Relaxed surfaces of TiMgB4 (P6/mmm)

Miller indices refer to the conventional cell with roughly a = 3.0 Å, c = 20.3 Å. A slab's termination, or an adsorbate's site, needn't be the most stable one. Unless it was free, the lattice is the bulk crystal's, which may come from another functional.

A (0001) slab (24 B, 6 Mg and 6 Ti atoms), relaxed in r2SCAN with the first 22 atoms held:
36
Lattice="3.0414 0 0 0 5.2679 0 0 0 34.9883" pbc="T T F"
B 1.521 0.878 12.626
B 0 1.756 12.626
B 0 3.512 12.626
B 1.521 4.39 12.626
Mg 0 0 14.371
Mg 1.521 2.634 14.371
B 1.521 0.878 16.199
B 0 1.756 16.199
B 0 3.512 16.199
B 1.521 4.39 16.199
Ti 0 0 17.804
Ti 1.521 2.634 17.804
B 1.521 0.878 19.398
B 0 1.756 19.398
B 0 3.512 19.398
B 1.521 4.39 19.398
Ti 0 0 21.005
Ti 1.521 2.634 21.005
B 1.521 0.878 22.611
B 0 1.756 22.611
B 0 3.512 22.611
B 1.521 4.39 22.611
Mg 0 0 7.527
B 1.521 0.926 9.09
B 0 1.762 9.105
B 0 3.505 9.105
B 1.521 4.342 9.09
Mg 1.521 2.634 10.844
Mg 0 0 10.854
Ti 0 0 24.235
Ti 1.521 2.634 24.232
B 1.521 0.866 25.782
B 0 1.735 25.792
B 0 3.533 25.792
B 1.521 4.402 25.782
Mg 1.521 2.634 27.424

A (0001) slab (12 B, 3 Mg and 3 Ti atoms), relaxed in r2SCAN with the first 9 atoms held:
18
Lattice="3.0414 0 0 -1.5207 2.6339 0 0 0 33.1609" pbc="T T F"
Ti 0 0 12.156
B 1.521 0.878 13.763
B 0 1.756 13.763
Ti 0 0 15.357
B 1.521 0.878 16.962
B 0 1.756 16.962
Mg 0 0 18.79
B 1.521 0.878 20.535
B 0 1.756 20.535
B 1.521 0.878 7.393
B 0 1.756 7.393
Ti 0 0 8.885
B 1.521 0.878 10.538
B 0 1.756 10.538
Mg 0 0 22.282
B 1.521 0.878 24.05
B 0 1.756 24.05
Mg 0 0 25.761
